Relaxed surfaces of CuAuS (Cmme)

Miller indices refer to the conventional cell with roughly a = 7.5 Å, b = 7.0 Å, c = 5.1 Å. A slab's termination, or an adsorbate's site, needn't be the most stable one. Unless it was free, the lattice is the bulk crystal's, which may come from another functional.

A (021) slab (10 Au, 10 Cu and 10 S atoms), relaxed in r2SCAN with the first 8 atoms held:
30
Lattice="7.1528 0 0 3.2358 6.3791 0 0 0 27.3651" pbc="T T F"
S 0.069 0.042 11.564
S 3.689 2.265 12.904
Cu 0.177 0.109 13.683
Au 3.753 0.109 13.683
Au 1.795 3.298 13.683
Cu 5.371 3.298 13.683
S 7.054 4.331 14.461
S 0.285 0.175 15.801
S 0.334 0.205 7.405
Au 5.504 1.053 8.157
Au 3.429 4.432 8.157
S 3.474 2.133 8.642
Cu 1.607 0.987 9.023
Cu 5.295 3.251 9.596
S 7.18 4.409 10.014
Cu 9.032 5.546 10.138
Cu 3.309 2.032 10.789
Au 7.411 2.311 11.021
Au 5.413 5.564 11.021
Au 5.329 1.032 16.344
Au 3.332 4.286 16.344
Cu 7.433 4.564 16.576
Cu 1.711 1.051 17.227
S 3.563 2.188 17.351
Cu 5.448 3.345 17.769
Cu 9.135 5.61 18.342
S 7.268 4.463 18.723
Au 7.313 2.164 19.208
Au 5.239 5.543 19.208
S 0.02 0.012 19.96

A (001) slab (6 Au, 6 Cu and 6 S atoms), relaxed in r2SCAN with the first 8 atoms held:
18
Lattice="5.1784 0 0 -0.2322 5.1732 0 0 0 29.0229" pbc="T T F"
Cu 0 0 12.044
Cu 2.473 2.587 12.044
S 1.237 1.293 13.185
Au 2.589 0 14.511
Au -0.116 2.587 14.511
S 3.71 3.88 15.838
Cu 0 0 16.979
Cu 2.473 2.587 16.979
S 1.31 1.37 8.127
Cu 2.594 2.713 9.243
Au 2.531 0.077 9.602
Au -0.037 2.532 9.602
S 3.71 3.88 10.905
S 1.236 1.293 18.117
Au 5.004 2.664 19.421
Au 2.436 5.118 19.421
Cu 0.121 0.127 19.78
S 3.783 3.957 20.896

A (111) slab (16 Au, 16 Cu and 16 S atoms), relaxed in r2SCAN with the first 20 atoms held:
48
Lattice="7.1528 0 0 -0.3362 10.3513 0 0 0 28.5022" pbc="T T F"
S 3.128 4.046 12.399
S 2.959 9.221 12.399
S 6.916 1.462 12.533
Cu 1.445 2.754 12.466
Au 5.022 2.754 12.466
S 6.748 6.637 12.533
Cu 1.277 7.929 12.466
Au 4.854 7.929 12.466
Au 3.231 0.221 14.251
Cu 6.808 0.221 14.251
Au 3.063 5.397 14.251
Cu 6.64 5.397 14.251
Au 1.273 2.864 16.036
Cu 4.849 2.864 16.036
S 6.531 4.156 15.969
Au 1.105 8.04 16.036
Cu 4.681 8.04 16.036
S 6.363 9.332 15.969
S 3.167 1.572 16.103
S 2.999 6.748 16.103
S 2.944 6.168 8.7
Cu 0.507 0.39 8.792
S 3.781 1.316 8.849
Au 2.499 9.503 8.78
S 6.92 3.59 9.022
S 6.29 8.786 9.014
Au 1.803 2.509 9.148
Au 0.998 7.367 9.073
Cu 4.438 7.653 9.071
Cu 5.659 1.986 9.832
Cu 2.927 5.189 10.589
Au 6.928 5.087 10.785
Cu 3.821 0.389 10.868
Au 6.275 10.053 11.021
Au 6.836 5.916 17.481
Cu 2.473 5.229 17.634
Au 6.52 0.531 17.717
Cu 3.368 0.429 17.913
Cu 0.635 3.632 18.67
Au 4.492 3.109 19.355
Cu 1.521 8.316 19.431
Au 4.961 8.603 19.429
S 6.528 2.028 19.48
S 6.822 7.183 19.488
S 2.514 4.302 19.654
Cu 5.788 5.227 19.711
Au 3.46 6.466 19.723
S 3.014 9.802 19.802
